Relaxed structures from a DFT study of In on Si's site at the C core of the basal 30° Shockley partial in SiC (P63mc)

They can include metastable forms and reference structures, such as a clean host or a free molecule. Learned potentials proposed many of the starting structures, and made any amorphous part.

The defect in the dipole's cell (C448InSi447, charge -1), relaxed in r2SCAN:
896
Lattice="19.1785 -20.1684 -0.681 18.2296 20.1684 0.7312 0 0 12.3107" pbc="T T T"
Si 17.139 0.309 0.037
Si 20.818 -2.2 0.138
C 15.391 -0.331 0.1
C 17.267 -17.957 0.189
Si 20.832 -17.332 0.191
C 20.883 -15.441 0.246
C 20.898 -5.354 0.245
Si 19.105 -4.729 0.234
C 19.055 -2.835 0.165
C 24.434 -2.8 0.188
Si 15.485 -2.218 0.202
Si 26.209 -2.137 0.198
In 11.892 0.305 0.176
C 15.55 -15.436 0.285
Si 19.111 -14.809 0.258
C 19.139 -12.914 0.29
C 24.498 -12.923 0.312
Si 15.584 -12.29 0.326
Si 20.924 -12.289 0.291
C 15.592 -10.407 0.327
C 20.931 -10.398 0.303
Si 17.368 -9.773 0.304
Si 22.713 -9.762 0.323
C 17.363 -7.882 0.287
C 22.706 -7.86 0.318
Si 15.582 -7.261 0.303
Si 20.918 -7.244 0.286
C 15.563 -5.379 0.277
Si 13.781 -4.753 0.317
Si 24.473 -4.695 0.28
C 13.74 -2.864 0.286
Si 10.229 -2.327 0.323
C 13.805 -12.906 0.366
C 10.257 -10.394 0.429
C 26.285 -10.397 0.384
Si 12.037 -9.776 0.379
Si 28.07 -9.764 0.449
C 12.033 -7.898 0.361
Si 10.253 -7.286 0.42
Si 26.284 -7.21 0.392
C 10.248 -5.419 0.424
C 26.281 -5.298 0.359
C 28.066 -7.851 0.476
Si 8.472 -4.795 0.498
Si 29.895 -4.697 0.543
C 8.467 -2.934 0.539
Si 8.635 0.237 0.547
C 31.673 -5.348 0.595
C 29.94 -2.8 0.603
Si 4.997 -2.221 0.645
C 3.216 -2.845 0.662
Si 31.753 -2.191 0.688
C 5.063 -0.327 0.741
C 31.879 -0.297 0.835
Si 3.32 0.313 0.772
Si 35.419 0.321 0.834
Si 30.142 0.344 0.909
C 3.419 2.204 0.867
Si 7.049 2.789 0.927
C 8.838 2.117 0.97
C 30.202 2.242 1.025
Si 33.738 2.845 0.96
C 7.083 4.692 0.989
Si 5.3 5.34 0.961
Si 7.108 7.867 1.038
Si 28.48 2.971 1.143
Si 10.696 5.312 1.115
Si 32.016 5.373 1.07
C 10.688 7.227 1.121
C 28.49 4.826 1.164
Si 26.709 5.419 1.242
C 26.708 7.296 1.233
Si 12.473 7.86 1.206
Si 28.487 7.903 1.174
C 12.465 9.762 1.215
Si 24.926 10.398 1.229
C 24.928 12.277 1.225
Si 12.473 12.925 1.247
C 24.999 2.252 1.317
Si 12.512 2.838 1.344
C 12.508 4.732 1.273
C 23.183 4.752 1.324
Si 16.074 5.349 1.327
Si 21.403 5.372 1.344
C 16.052 7.249 1.283
C 21.384 7.264 1.311
Si 17.827 7.876 1.305
Si 23.153 7.896 1.286
C 17.819 9.767 1.292
C 23.149 9.775 1.267
Si 14.249 10.393 1.261
Si 19.597 10.399 1.292
C 14.254 12.295 1.281
C 19.604 12.293 1.299
Si 17.829 12.916 1.307
Si 23.159 12.908 1.27
C 17.852 14.806 1.337
C 23.173 14.79 1.3
Si 16.081 15.439 1.337
Si 21.41 15.431 1.335
Si 25.075 0.352 1.439
C 14.332 2.189 1.427
C 19.708 2.215 1.431
Si 17.915 2.835 1.429
Si 23.224 2.864 1.374
C 17.866 4.726 1.36
C 16.131 17.335 1.397
Si 17.921 17.964 1.414
C 23.346 -0.297 1.529
Si 19.809 0.319 1.538
C 17.999 19.859 1.491
C 18.066 -0.323 1.581
C 19.927 -17.959 1.716
Si 18.165 -17.329 1.736
C 16.397 -2.85 1.741
C 21.733 -2.823 1.699
Si 18.15 -2.211 1.692
Si 23.502 -2.181 1.692
Si 14.477 0.282 1.653
C 18.213 -15.44 1.792
Si 16.445 -14.807 1.823
Si 21.791 -14.815 1.794
C 21.816 -12.916 1.827
Si 18.251 -12.291 1.834
Si 23.605 -12.293 1.849
C 18.26 -10.404 1.841
Si 20.038 -9.768 1.839
C 20.031 -7.873 1.826
Si 18.248 -7.254 1.819
C 18.228 -5.367 1.785
C 23.583 -5.334 1.821
Si 16.441 -4.741 1.799
Si 21.782 -4.718 1.778
C 27.208 -2.72 1.817
C 16.47 -12.915 1.855
Si 12.923 -12.277 1.915
C 12.928 -10.402 1.909
C 23.608 -10.395 1.868
Si 14.702 -9.773 1.869
Si 25.392 -9.757 1.913
C 14.696 -7.886 1.851
C 25.387 -7.845 1.92
Si 12.913 -7.267 1.887
Si 23.597 -7.229 1.862
C 12.897 -5.385 1.876
Si 11.114 -4.756 1.945
Si 27.191 -4.653 1.904
C 11.068 -2.835 1.95
Si 12.853 -2.267 1.861
C 12.802 -0.442 1.941
Si 9.364 -9.776 1.977
C 9.362 -7.903 1.965
Si 7.589 -7.28 2.026
Si 28.965 -7.221 2.033
C 7.595 -5.411 2.05
C 28.976 -5.315 2.05
Si 5.839 -4.751 2.104
Si 7.666 -2.265 2.112
Si 29.052 -2.159 2.143
Si 32.582 -4.721 2.158
C 5.871 -2.858 2.161
C 32.631 -2.824 2.226
Si 2.347 -2.208 2.212
C 7.823 -0.37 2.181
Si 34.431 -2.201 2.264
C 2.414 -0.313 2.288
Si 0.664 0.319 2.312
Si 6.027 0.285 2.267
Si 27.636 0.55 2.348
C 34.519 -0.306 2.362
Si 32.761 0.329 2.4
C 6.122 2.175 2.436
Si 4.343 2.819 2.423
C 29.274 -0.293 2.454
C 32.843 2.219 2.494
C 4.391 4.714 2.483
Si 9.785 2.718 2.604
Si 31.091 2.86 2.566
C 9.792 4.647 2.616
C 31.124 4.748 2.615
Si 8.001 5.309 2.551
C 8.007 7.226 2.58
Si 9.792 7.854 2.65
C 27.62 2.368 2.706
Si 29.369 5.417 2.695
C 29.376 7.293 2.705
C 9.786 9.761 2.678
Si 11.569 10.396 2.744
Si 25.852 2.917 2.826
C 25.828 4.79 2.8
Si 13.4 5.349 2.805
Si 24.054 5.396 2.846
C 13.38 7.249 2.765
C 24.043 7.281 2.822
Si 15.157 7.872 2.812
Si 20.493 7.884 2.847
Si 25.817 7.902 2.779
C 15.146 9.765 2.806
C 20.486 9.77 2.83
C 25.815 9.775 2.761
Si 16.927 10.397 2.828
Si 22.262 10.402 2.81
C 11.569 12.305 2.771
C 16.933 12.294 2.841
C 22.267 12.29 2.811
Si 15.153 12.917 2.829
Si 20.496 12.915 2.838
C 11.612 2.13 2.891
C 22.359 2.23 2.932
C 15.193 4.718 2.87
C 20.528 4.736 2.895
Si 18.744 5.36 2.891
C 18.722 7.256 2.851
C 15.178 14.81 2.86
C 20.516 14.801 2.868
Si 18.749 15.436 2.886
C 18.793 17.33 2.942
C 26.057 -0.247 2.992
Si 22.449 0.335 3.049
C 17.042 2.206 2.98
Si 15.235 2.822 2.95
Si 20.577 2.847 2.955
C 20.706 -0.312 3.097
Si 17.172 0.308 3.108
C 19.055 -2.836 3.245
Si 20.817 -2.199 3.217
C 15.45 -0.34 3.169
C 17.267 -17.957 3.266
Si 20.835 -17.334 3.267
C 20.885 -15.443 3.323
Si 19.112 -14.81 3.335
C 20.898 -5.355 3.324
Si 19.105 -4.73 3.313
C 24.451 -2.787 3.264
Si 15.502 -2.23 3.277
Si 26.237 -2.117 3.282
C 15.551 -15.436 3.362
C 13.806 -12.907 3.443
C 19.139 -12.915 3.368
C 24.498 -12.923 3.389
Si 15.584 -12.29 3.402
Si 20.924 -12.29 3.368
C 15.593 -10.407 3.402
C 20.931 -10.399 3.38
Si 17.37 -9.775 3.381
Si 22.713 -9.763 3.401
C 12.033 -7.898 3.438
C 17.365 -7.885 3.364
C 22.706 -7.862 3.396
Si 15.586 -7.268 3.38
Si 20.918 -7.245 3.364
C 15.572 -5.389 3.354
C 26.283 -5.298 3.435
Si 13.791 -4.777 3.402
Si 24.48 -4.689 3.357
C 13.765 -2.908 3.372
Si 11.835 0.238 3.36
C 10.256 -10.393 3.508
C 26.287 -10.401 3.46
Si 12.036 -9.777 3.454
Si 28.07 -9.765 3.527
Si 10.253 -7.288 3.488
Si 26.285 -7.21 3.468
C 10.249 -5.42 3.495
C 28.066 -7.852 3.553
Si 8.478 -4.791 3.585
Si 29.894 -4.698 3.625
C 8.477 -2.918 3.645
Si 10.238 -2.317 3.597
C 31.672 -5.348 3.673
C 3.218 -2.844 3.734
C 29.936 -2.802 3.693
Si 4.999 -2.221 3.715
Si 31.748 -2.187 3.773
C 5.079 -0.326 3.784
Si 3.328 0.312 3.828
Si 8.604 0.259 3.828
C 31.859 -0.293 3.931
Si 35.421 0.321 3.912
C 3.424 2.202 3.942
Si 30.102 0.352 4.005
Si 7.038 2.8 4.013
Si 33.738 2.845 4.037
Si 5.3 5.342 4.038
C 8.813 2.138 4.075
C 30.204 2.239 4.109
C 7.081 4.696 4.069
Si 32.017 5.373 4.147
Si 7.111 7.861 4.115
C 10.229 -0.508 4.174
Si 28.474 2.927 4.23
C 28.486 4.801 4.246
Si 10.701 5.296 4.189
C 10.691 7.216 4.196
C 12.506 4.693 4.328
Si 26.712 5.414 4.32
C 26.709 7.293 4.311
Si 12.474 7.859 4.283
Si 28.486 7.905 4.252
C 12.464 9.76 4.293
C 23.149 9.775 4.344
Si 14.249 10.392 4.338
Si 24.926 10.398 4.307
C 24.928 12.277 4.303
Si 12.472 12.925 4.324
Si 23.159 12.909 4.346
C 25 2.261 4.391
Si 12.537 2.794 4.42
Si 23.225 2.866 4.449
C 17.867 4.726 4.439
C 23.183 4.753 4.401
Si 16.077 5.348 4.407
Si 21.404 5.373 4.421
C 16.054 7.248 4.362
C 21.384 7.265 4.388
Si 17.828 7.876 4.383
Si 23.153 7.896 4.363
C 17.819 9.767 4.37
Si 19.597 10.399 4.37
C 14.253 12.294 4.358
C 19.604 12.293 4.377
Si 17.828 12.916 4.385
C 17.852 14.805 4.415
C 23.173 14.791 4.373
Si 16.082 15.439 4.414
Si 21.411 15.432 4.41
Si 25.115 0.37 4.499
C 14.36 2.188 4.498
C 19.709 2.215 4.51
Si 17.916 2.834 4.509
C 16.131 17.334 4.475
Si 17.921 17.964 4.491
C 23.368 -0.289 4.589
Si 19.809 0.319 4.623
C 17.999 19.859 4.57
C 18.064 -0.322 4.67
Si 14.551 0.29 4.683
C 19.93 -17.96 4.793
Si 18.166 -17.33 4.813
C 16.397 -2.85 4.825
C 21.739 -2.821 4.773
Si 18.152 -2.211 4.774
Si 23.508 -2.174 4.764
C 12.866 -0.374 4.816
C 18.213 -15.441 4.869
Si 16.445 -14.807 4.901
Si 21.789 -14.812 4.872
C 16.469 -12.915 4.933
C 21.816 -12.914 4.905
Si 18.25 -12.291 4.912
Si 23.605 -12.294 4.926
C 18.259 -10.405 4.919
C 23.609 -10.396 4.946
Si 14.707 -9.781 4.947
Si 20.038 -9.769 4.916
C 14.707 -7.9 4.929
C 20.031 -7.874 4.904
Si 18.247 -7.255 4.897
Si 23.598 -7.23 4.937
C 18.228 -5.368 4.864
C 23.585 -5.334 4.895
Si 16.441 -4.743 4.879
Si 21.786 -4.716 4.854
C 27.198 -2.73 4.898
Si 12.886 -2.269 4.903
Si 12.923 -12.277 4.992
C 12.928 -10.401 4.986
Si 25.393 -9.759 4.99
C 9.364 -7.895 5.043
C 25.388 -7.846 4.997
Si 12.929 -7.294 4.968
C 12.928 -5.433 4.956
Si 11.157 -4.841 5.022
Si 27.189 -4.657 4.982
C 11.172 -3.012 5.025
Si 9.366 -9.773 5.055
Si 7.589 -7.278 5.103
Si 28.964 -7.223 5.11
C 7.59 -5.407 5.126
C 28.973 -5.319 5.129
Si 5.83 -4.755 5.182
Si 32.583 -4.722 5.235
C 5.843 -2.87 5.239
Si 7.605 -2.251 5.195
Si 29.022 -2.147 5.222
C 32.636 -2.827 5.301
Si 2.353 -2.208 5.289
Si 34.433 -2.201 5.34
C 7.615 -0.358 5.283
C 2.433 -0.313 5.362
C 34.524 -0.306 5.437
Si 0.672 0.317 5.388
Si 5.93 0.302 5.358
C 29.162 -0.262 5.515
Si 32.772 0.33 5.469
C 6.099 2.189 5.516
Si 4.333 2.831 5.503
C 32.847 2.22 5.571
Si 31.095 2.863 5.64
C 4.386 4.721 5.561
Si 8.004 5.309 5.63
Si 9.802 2.737 5.68
C 9.797 4.654 5.696
C 31.126 4.75 5.692
C 8.007 7.224 5.659
Si 9.793 7.85 5.727
C 27.591 2.372 5.779
Si 29.371 5.419 5.764
C 13.375 7.233 5.837
C 29.377 7.294 5.779
C 9.786 9.759 5.755
C 25.816 9.776 5.838
Si 11.568 10.397 5.821
C 11.568 12.305 5.848
C 10.244 -0.518 5.909
Si 25.837 2.928 5.901
C 15.191 4.714 5.948
C 25.822 4.797 5.879
Si 13.393 5.326 5.878
Si 24.051 5.4 5.924
C 18.723 7.256 5.928
C 24.042 7.283 5.9
Si 15.154 7.866 5.888
Si 20.494 7.884 5.925
Si 25.817 7.903 5.856
C 15.144 9.761 5.883
C 20.487 9.771 5.908
Si 16.926 10.395 5.906
Si 22.263 10.403 5.888
C 16.932 12.292 5.919
C 22.268 12.291 5.889
Si 15.153 12.916 5.907
Si 20.496 12.916 5.916
C 15.179 14.808 5.938
C 20.517 14.802 5.946
C 25.95 -0.285 6.049
C 11.638 2.154 5.954
C 22.364 2.23 6.01
Si 15.235 2.82 6.033
Si 20.581 2.847 6.033
C 20.531 4.736 5.973
Si 18.747 5.36 5.969
Si 18.75 15.437 5.963
C 18.796 17.332 6.02
Si 22.465 0.335 6.118
Si 27.591 0.554 6.143
C 17.04 2.205 6.061
C 20.721 -0.312 6.172
Si 11.873 0.259 6.228
Si 17.157 0.308 6.196
C 17.267 -17.957 6.344
Si 20.832 -17.333 6.346
C 19.062 -2.837 6.321
C 24.434 -2.799 6.343
Si 20.823 -2.2 6.294
C 15.413 -0.335 6.257
C 15.55 -15.436 6.44
C 20.884 -15.442 6.401
Si 19.112 -14.81 6.413
C 19.139 -12.915 6.445
Si 20.924 -12.29 6.445
C 17.364 -7.883 6.443
Si 20.919 -7.245 6.441
C 15.566 -5.383 6.434
C 20.901 -5.355 6.401
Si 19.109 -4.73 6.39
Si 24.474 -4.695 6.435
C 13.752 -2.875 6.447
Si 15.499 -2.224 6.36
Si 26.209 -2.137 6.353
C 13.805 -12.907 6.521
C 24.5 -12.925 6.467
Si 15.584 -12.29 6.481
C 15.593 -10.408 6.482
C 20.932 -10.399 6.458
C 26.286 -10.4 6.537
Si 12.036 -9.779 6.534
Si 17.369 -9.774 6.459
Si 22.713 -9.762 6.478
C 12.031 -7.902 6.516
C 22.707 -7.861 6.473
Si 15.583 -7.265 6.458
Si 26.284 -7.21 6.546
C 26.281 -5.298 6.514
Si 13.784 -4.763 6.476
Si 10.254 -2.321 6.497
C 10.256 -10.396 6.585
Si 28.07 -9.765 6.603
C 28.066 -7.852 6.631
Si 10.253 -7.288 6.576
C 10.249 -5.419 6.58
Si 8.48 -4.785 6.652
Si 29.895 -4.697 6.698
C 8.486 -2.908 6.69
Si 8.663 0.246 6.74
C 31.673 -5.348 6.75
C 3.216 -2.845 6.816
C 29.94 -2.8 6.758
Si 4.997 -2.221 6.8
Si 31.753 -2.191 6.843
C 5.066 -0.327 6.892
Si 3.321 0.312 6.924
C 31.879 -0.297 6.99
Si 35.418 0.321 6.989
C 3.42 2.203 7.022
Si 30.142 0.344 7.065
C 8.844 2.116 7.136
Si 7.05 2.786 7.087
Si 33.738 2.845 7.115
C 7.088 4.687 7.146
Si 5.303 5.338 7.115
C 30.202 2.242 7.18
Si 32.016 5.373 7.225
Si 7.111 7.862 7.192
Si 28.48 2.971 7.298
C 28.49 4.826 7.32
Si 10.698 5.298 7.273
C 10.69 7.217 7.276
Si 28.487 7.902 7.33
C 12.499 4.689 7.41
Si 26.709 5.419 7.398
C 16.054 7.248 7.438
C 26.708 7.295 7.389
Si 12.473 7.859 7.357
Si 23.154 7.896 7.441
C 12.464 9.761 7.368
C 17.819 9.767 7.447
C 23.15 9.775 7.422
Si 14.249 10.392 7.416
Si 19.597 10.399 7.448
Si 24.927 10.398 7.384
C 14.253 12.294 7.436
C 24.928 12.278 7.38
Si 12.472 12.925 7.402
Si 23.159 12.909 7.425
C 25 2.252 7.473
Si 12.523 2.784 7.51
Si 23.224 2.865 7.53
C 17.868 4.727 7.515
C 23.183 4.752 7.48
Si 16.078 5.349 7.484
Si 21.404 5.372 7.5
C 21.385 7.264 7.466
Si 17.828 7.876 7.46
C 19.603 12.293 7.454
Si 17.828 12.916 7.462
C 17.852 14.806 7.492
C 23.173 14.791 7.454
Si 16.081 15.439 7.492
Si 21.41 15.431 7.49
Si 25.076 0.353 7.595
C 14.342 2.188 7.579
C 19.71 2.216 7.586
Si 17.918 2.836 7.586
C 16.13 17.334 7.552
Si 17.92 17.964 7.568
C 17.997 19.859 7.644
C 18.078 -0.323 7.734
C 23.348 -0.297 7.686
Si 19.817 0.32 7.693
Si 18.157 -2.211 7.847
Si 23.503 -2.181 7.848
C 12.662 -0.355 7.845
Si 14.455 0.291 7.763
C 19.926 -17.959 7.87
Si 18.164 -17.329 7.891
C 18.212 -15.44 7.947
Si 21.79 -14.815 7.949
C 18.23 -5.369 7.94
Si 21.783 -4.718 7.934
C 16.406 -2.853 7.894
C 21.735 -2.823 7.856
Si 16.445 -14.806 7.978
C 16.47 -12.915 8.011
C 21.816 -12.915 7.982
Si 18.251 -12.291 7.99
Si 23.604 -12.292 8.003
C 18.26 -10.404 7.996
C 23.608 -10.394 8.022
Si 14.702 -9.775 8.025
Si 20.038 -9.769 7.994
C 14.695 -7.888 8.006
C 20.032 -7.873 7.981
Si 12.912 -7.273 8.042
Si 18.249 -7.255 7.975
Si 23.597 -7.229 8.017
C 12.894 -5.394 8.026
C 23.583 -5.334 7.976
Si 16.445 -4.743 7.954
C 27.208 -2.72 7.972
Si 12.834 -2.237 7.974
Si 12.923 -12.278 8.071
C 12.927 -10.403 8.064
Si 9.364 -9.777 8.132
Si 25.392 -9.757 8.066
C 9.361 -7.903 8.12
C 25.387 -7.845 8.074
Si 11.116 -4.762 8.103
Si 27.191 -4.653 8.059
C 11.07 -2.841 8.107
Si 7.589 -7.277 8.179
Si 28.965 -7.221 8.188
C 7.596 -5.404 8.2
C 28.976 -5.315 8.205
Si 5.838 -4.749 8.259
Si 32.581 -4.721 8.313
C 5.871 -2.857 8.314
Si 7.662 -2.258 8.271
Si 29.052 -2.159 8.299
C 7.808 -0.365 8.335
C 32.631 -2.824 8.381
Si 2.345 -2.208 8.366
Si 34.431 -2.201 8.419
C 2.409 -0.313 8.438
Si 6.016 0.288 8.422
C 34.519 -0.306 8.517
Si 0.661 0.319 8.464
Si 27.636 0.55 8.504
C 29.275 -0.293 8.61
Si 32.761 0.329 8.555
C 6.117 2.177 8.591
C 32.843 2.219 8.65
Si 4.34 2.821 8.578
C 4.389 4.715 8.637
Si 31.091 2.86 8.721
Si 8 5.312 8.71
C 8.006 7.228 8.737
Si 9.783 2.727 8.772
C 9.789 4.653 8.775
C 31.124 4.748 8.77
Si 9.791 7.856 8.803
C 9.785 9.763 8.831
C 27.62 2.368 8.861
Si 13.397 5.347 8.945
Si 29.369 5.417 8.851
C 13.378 7.248 8.908
C 29.376 7.293 8.86
Si 25.817 7.902 8.934
C 25.815 9.774 8.915
Si 11.569 10.397 8.899
C 11.569 12.305 8.926
C 11.606 2.138 9.048
Si 25.852 2.917 8.982
C 15.191 4.717 9.021
C 25.828 4.79 8.955
Si 18.744 5.36 9.048
Si 24.054 5.396 9.002
C 18.722 7.256 9.006
C 24.043 7.281 8.978
Si 15.156 7.871 8.964
Si 20.493 7.884 9.003
C 15.146 9.765 8.961
C 20.486 9.77 8.985
Si 16.927 10.396 8.984
Si 22.262 10.402 8.965
C 16.933 12.294 8.996
C 22.267 12.29 8.966
Si 15.153 12.917 8.984
Si 20.496 12.915 8.993
C 15.178 14.81 9.015
C 20.515 14.801 9.023
Si 18.749 15.436 9.04
C 26.057 -0.247 9.148
C 17.04 2.207 9.133
C 22.359 2.23 9.088
Si 15.233 2.821 9.11
Si 20.577 2.847 9.111
C 20.528 4.736 9.051
C 18.791 17.33 9.097
Si 17.163 0.309 9.243
Si 22.449 0.335 9.206
C 15.437 -0.336 9.279
C 20.706 -0.311 9.254
C 17.267 -17.957 9.421
Si 20.832 -17.332 9.421
C 19.055 -2.835 9.402
C 24.451 -2.787 9.42
Si 15.495 -2.226 9.417
Si 20.817 -2.199 9.374
Si 26.237 -2.117 9.437
C 15.551 -15.436 9.517
C 20.884 -15.441 9.478
Si 19.111 -14.809 9.49
C 19.139 -12.914 9.523
C 24.495 -12.919 9.544
Si 20.924 -12.289 9.523
C 20.931 -10.398 9.535
Si 17.37 -9.775 9.536
C 17.365 -7.884 9.519
Si 15.585 -7.266 9.535
Si 20.918 -7.244 9.519
C 15.57 -5.387 9.506
C 20.898 -5.354 9.48
Si 13.789 -4.771 9.539
Si 19.105 -4.729 9.468
Si 24.48 -4.689 9.512
C 13.758 -2.899 9.483
Si 11.801 0.237 9.452
C 13.806 -12.907 9.598
Si 15.584 -12.29 9.557
Si 26.285 -12.3 9.588
C 15.593 -10.408 9.557
C 26.285 -10.396 9.614
Si 12.036 -9.777 9.61
Si 22.713 -9.763 9.556
C 12.033 -7.899 9.593
C 22.706 -7.862 9.551
Si 10.252 -7.289 9.644
Si 26.285 -7.209 9.623
C 10.246 -5.423 9.649
C 26.283 -5.297 9.59
C 10.256 -10.393 9.663
Si 28.07 -9.763 9.681
C 28.066 -7.851 9.708
Si 8.475 -4.793 9.742
C 31.672 -5.348 9.829
Si 29.894 -4.699 9.78
C 8.466 -2.924 9.8
C 29.936 -2.802 9.848
Si 10.224 -2.321 9.75
C 3.214 -2.845 9.887
Si 4.994 -2.22 9.87
Si 31.748 -2.187 9.928
C 5.058 -0.325 9.929
Si 3.316 0.313 9.978
Si 8.577 0.263 9.981
C 31.859 -0.293 10.087
Si 35.421 0.321 10.067
C 3.419 2.204 10.096
Si 30.102 0.352 10.16
C 8.802 2.148 10.232
Si 7.032 2.806 10.17
Si 33.738 2.845 10.192
C 7.074 4.704 10.224
Si 5.296 5.346 10.192
C 10.186 -0.525 10.299
C 30.204 2.239 10.265
Si 10.695 5.315 10.346
Si 32.017 5.373 10.302
Si 28.474 2.927 10.385
C 28.486 4.801 10.401
C 10.688 7.23 10.35
Si 12.474 7.86 10.434
Si 28.486 7.905 10.407
C 12.465 9.762 10.447
C 24.999 2.261 10.547
C 12.508 4.731 10.465
Si 26.712 5.414 10.476
C 16.052 7.248 10.516
C 21.384 7.265 10.544
C 26.709 7.293 10.466
Si 17.827 7.876 10.538
Si 23.153 7.896 10.518
C 17.818 9.767 10.525
C 23.149 9.775 10.499
Si 14.249 10.394 10.493
Si 19.597 10.399 10.526
Si 24.926 10.398 10.461
C 14.254 12.295 10.514
C 19.604 12.293 10.532
C 24.928 12.278 10.455
Si 12.472 12.925 10.48
Si 17.829 12.916 10.54
Si 23.159 12.909 10.5
C 23.172 14.791 10.527
Si 12.522 2.841 10.571
Si 23.224 2.866 10.604
C 17.864 4.726 10.594
C 23.182 4.753 10.557
Si 16.073 5.347 10.562
Si 21.404 5.373 10.577
C 17.852 14.806 10.571
Si 16.082 15.439 10.57
Si 21.409 15.432 10.565
C 16.131 17.334 10.63
Si 17.921 17.964 10.646
C 23.367 -0.289 10.746
Si 25.114 0.37 10.655
C 14.346 2.192 10.651
C 19.705 2.215 10.665
Si 17.912 2.833 10.664
C 17.999 19.859 10.725
C 12.911 -0.439 10.757
C 18.047 -0.321 10.818
Si 14.537 0.283 10.799
Si 19.798 0.319 10.775
C 19.929 -17.96 10.948
C 21.737 -2.82 10.93
Si 18.142 -2.209 10.926
Si 23.507 -2.174 10.92
Si 18.165 -17.33 10.969
C 18.213 -15.44 11.025
Si 21.786 -14.809 11.028
C 18.224 -5.366 11.018
Si 16.436 -4.738 11.032
Si 21.785 -4.716 11.01
C 16.386 -2.845 10.974
Si 12.88 -2.264 11.022
Si 16.445 -14.806 11.057
C 16.469 -12.914 11.089
C 21.814 -12.912 11.06
Si 12.924 -12.276 11.148
Si 18.25 -12.291 11.068
Si 23.604 -12.292 11.082
C 12.929 -10.401 11.142
C 18.259 -10.404 11.074
C 23.609 -10.394 11.102
Si 14.707 -9.779 11.102
Si 20.038 -9.768 11.072
Si 25.393 -9.756 11.145
C 14.707 -7.899 11.084
C 20.03 -7.873 11.06
Si 12.93 -7.288 11.121
Si 18.246 -7.253 11.053
Si 23.598 -7.229 11.093
C 12.93 -5.426 11.104
C 23.584 -5.334 11.051
Si 27.189 -4.657 11.138
C 27.199 -2.73 11.054
Si 9.366 -9.773 11.211
C 9.364 -7.896 11.198
C 25.388 -7.844 11.152
Si 11.155 -4.838 11.174
C 11.17 -3.017 11.168
Si 7.587 -7.281 11.257
Si 28.965 -7.223 11.266
C 7.586 -5.414 11.28
C 28.973 -5.319 11.284
Si 5.828 -4.756 11.337
Si 32.583 -4.722 11.39
C 5.836 -2.872 11.392
Si 2.353 -2.208 11.444
Si 7.599 -2.248 11.354
Si 29.022 -2.147 11.378
C 7.562 -0.352 11.416
C 32.636 -2.827 11.457
Si 34.433 -2.201 11.496
C 2.431 -0.313 11.519
Si 0.671 0.318 11.544
Si 5.897 0.31 11.505
C 34.525 -0.306 11.593
Si 32.773 0.331 11.624
C 29.162 -0.262 11.67
C 6.088 2.196 11.67
C 32.847 2.22 11.727
Si 4.327 2.836 11.658
C 4.382 4.726 11.716
Si 9.786 2.795 11.835
Si 31.096 2.863 11.795
C 9.768 4.703 11.848
C 31.126 4.75 11.847
Si 7.99 5.333 11.785
C 7.998 7.242 11.814
C 27.591 2.372 11.935
Si 29.371 5.42 11.92
C 29.377 7.294 11.935
Si 9.789 7.858 11.882
C 9.785 9.764 11.91
C 10.087 -0.602 11.992
C 25.822 4.797 12.034
Si 13.392 5.34 12.032
C 13.375 7.244 11.992
Si 15.154 7.87 12.043
Si 25.817 7.903 12.011
C 15.145 9.764 12.039
C 25.816 9.777 11.993
Si 11.569 10.397 11.977
Si 22.263 10.402 12.043
C 11.569 12.305 12.004
C 22.269 12.291 12.044
C 11.595 2.399 12.091
Si 25.837 2.928 12.057
C 15.187 4.714 12.104
C 20.529 4.736 12.128
Si 18.744 5.36 12.124
Si 24.051 5.4 12.08
C 18.722 7.256 12.084
C 24.042 7.283 12.055
Si 20.493 7.884 12.08
C 20.487 9.771 12.063
Si 16.926 10.396 12.061
C 16.933 12.293 12.074
Si 15.154 12.917 12.062
Si 20.497 12.916 12.071
C 15.179 14.809 12.093
C 20.517 14.802 12.101
Si 18.75 15.437 12.118
C 25.95 -0.285 12.204
C 17.034 2.206 12.215
C 22.362 2.23 12.165
Si 15.224 2.814 12.188
Si 20.578 2.846 12.188
C 18.795 17.332 12.175
C 20.712 -0.312 12.325
Si 22.459 0.335 12.272
Si 27.591 0.554 12.298
